Relaxed surfaces of Ti4C3N (Pm-3m)

Miller indices refer to the conventional cell with roughly a = 4.3 Å. A slab's termination, or an adsorbate's site, needn't be the most stable one. Unless it was free, the lattice is the bulk crystal's, which may come from another functional.

A (100) slab (6 C, 2 N and 8 Ti atoms), relaxed in RPBE with the first 8 atoms held:
16
Lattice="4.3357 0 0 0 4.3357 0 0 0 21.2036" pbc="T T F"
C 0 0 6.03
N 2.168 2.168 6.107
Ti 2.168 0 6.2
Ti 0 2.168 6.2
Ti 0 0 8.268
C 2.168 0 8.268
C 0 2.168 8.268
Ti 2.168 2.168 8.268
C 0 0 10.438
Ti 2.168 0 10.419
Ti 0 2.168 10.419
N 2.168 2.168 10.449
Ti 0 0 12.523
Ti 2.168 2.168 12.486
C 2.168 0 12.63
C 0 2.168 12.63

A (100) slab (6 C, 2 N and 8 Ti atoms), relaxed in RPBE with the first 8 atoms held:
16
Lattice="4.3357 0 0 0 4.3357 0 0 0 21.2036" pbc="T T F"
C 2.168 0 6.071
C 0 2.168 6.071
Ti 0 0 6.178
Ti 2.168 2.168 6.217
C 0 0 8.268
Ti 2.168 0 8.268
Ti 0 2.168 8.268
N 2.168 2.168 8.268
Ti 0 0 10.41
Ti 2.168 2.168 10.414
C 2.168 0 10.451
C 0 2.168 10.451
Ti 2.168 0 12.504
Ti 0 2.168 12.504
N 2.168 2.168 12.595
C 0 0 12.671

A (100) slab with N added as an adsorbate (12 C, 5 N and 16 Ti atoms), relaxed in RPBE with the first 16 atoms held:
33
Lattice="4.3357 4.3357 0 -4.3357 4.3357 0 0 0 21.2036" pbc="T T F"
C 0 2.168 6.071
C -2.168 4.336 6.071
C 2.168 4.336 6.071
C 0 6.504 6.071
Ti 0 0 6.178
Ti -2.168 2.168 6.217
Ti 2.168 2.168 6.217
Ti 0 4.336 6.178
C 0 0 8.268
N -2.168 2.168 8.268
Ti 0 2.168 8.268
N 2.168 2.168 8.268
Ti -2.168 4.336 8.268
C 0 4.336 8.268
Ti 2.168 4.336 8.268
Ti 0 6.504 8.268
C -0.001 2.167 10.442
Ti 2.171 2.171 10.429
C -2.169 4.334 10.442
C 2.17 4.346 10.447
Ti 4.321 4.321 10.406
Ti 0.014 4.35 10.391
C 0.01 6.505 10.447
Ti 2.166 6.502 10.403
N 2.105 2.105 12.543
Ti 0.017 2.236 12.476
Ti -2.1 4.352 12.476
N -2.167 2.168 12.611
Ti 2.134 4.36 12.559
Ti 0.025 6.469 12.559
C 0.012 4.348 12.668
C 0.045 0.045 12.821
N 3.752 3.752 13.787

A (100) slab with N added as an adsorbate (12 C, 5 N and 16 Ti atoms), relaxed in RPBE with the first 16 atoms held:
33
Lattice="4.3357 4.3357 0 -4.3357 4.3357 0 0 0 21.2036" pbc="T T F"
C 0 2.168 6.071
C -2.168 4.336 6.071
C 2.168 4.336 6.071
C 0 6.504 6.071
Ti 0 0 6.178
Ti -2.168 2.168 6.217
Ti 2.168 2.168 6.217
Ti 0 4.336 6.178
C 0 0 8.268
N -2.168 2.168 8.268
Ti 0 2.168 8.268
N 2.168 2.168 8.268
Ti -2.168 4.336 8.268
C 0 4.336 8.268
Ti 2.168 4.336 8.268
Ti 0 6.504 8.268
Ti -2.164 2.167 10.404
C 0 2.175 10.432
Ti 2.164 2.167 10.404
C -2.156 4.333 10.448
Ti 0 4.317 10.382
C 2.156 4.333 10.448
C 0 6.496 10.44
Ti 0 0.016 10.457
Ti 0 2.2 12.545
Ti -2.111 4.343 12.508
Ti 2.111 4.343 12.508
Ti 0 6.421 12.466
C 0 4.323 12.635
N -2.14 6.517 12.607
N 2.14 6.517 12.607
C 0 8.648 12.614
N 0 0.44 13.822
